Relaxed point defects in FeIr4 (I4/m)

Each is one defect in a periodic cell, named by the atoms that it adds and removes. Nearby atoms may have rearranged, and its site needn't be the most stable one. Unless it was free, the lattice is the bulk crystal's, which may come from another functional.

One Fe vacancy (Fe11Ir48, net moment 3.5 μB), relaxed in r2SCAN:
59
Lattice="-6.0006 -6.0093 -3.8312 -9.0211 3.0248 1.9156 3.0003 3.0047 -9.5781" pbc="T T T"
Ir -3.626 -1.203 -11.51
Fe -6.015 0.009 -11.491
Fe -3.001 -3.006 -9.589
Ir -5.392 -1.805 -9.579
Ir -7.812 -0.608 -9.569
Ir -1.8 -0.615 -9.582
Ir -10.234 0.638 -9.595
Ir -4.211 0.618 -9.587
Ir -6.634 1.824 -9.583
Ir -0.609 1.82 -9.579
Ir -4.798 -3.621 -7.658
Ir -9.634 -1.176 -7.661
Ir -3.622 -1.192 -7.664
Fe -6.014 0.009 -7.661
Fe -0.002 -0.001 -7.663
Ir -8.407 1.229 -7.672
Ir -2.392 1.203 -7.664
Ir -4.817 2.406 -7.668
Ir 1.204 2.388 -7.677
Ir -1.227 3.636 -7.66
Ir -7.214 3.672 -7.663
Ir -3.662 4.836 -7.663
Ir -7.211 -2.39 -7.649
Ir -4.213 0.626 -5.75
Ir -6.637 1.825 -5.752
Ir -0.611 1.813 -5.757
Ir -5.396 4.229 -5.762
Ir -6.625 -4.209 -5.732
Fe -9.014 -2.994 -5.748
Fe -2.999 -3.004 -5.747
Ir -11.41 -1.793 -5.736
Ir -5.385 -1.805 -5.742
Ir -7.808 -0.605 -5.744
Ir -1.799 -0.615 -5.748
Ir -10.223 0.635 -5.746
Fe -3.007 3.014 -5.746
Ir -8.359 -4.816 -3.831
Ir -4.807 -3.652 -3.831
Ir -10.795 -3.616 -3.834
Ir -13.225 -2.368 -3.816
Ir -7.204 -2.386 -3.826
Ir -9.63 -1.183 -3.83
Ir -3.615 -1.209 -3.822
Fe -6.008 0.011 -3.832
Fe 0.001 0.001 -3.821
Ir -8.399 1.212 -3.829
Ir -2.388 1.196 -3.833
Ir -4.81 2.41 -3.844
Ir -7.223 3.641 -3.836
Fe -3 -3.005 -1.916
Ir -11.412 -1.799 -1.914
Ir -5.388 -1.803 -1.91
Ir -7.811 -0.597 -1.907
Ir -1.787 -0.618 -1.899
Ir -10.222 0.635 -1.911
Ir -4.209 0.628 -1.925
Ir -6.63 1.825 -1.915
Fe -6.006 0.011 -0.003
Ir -8.395 1.223 0.016
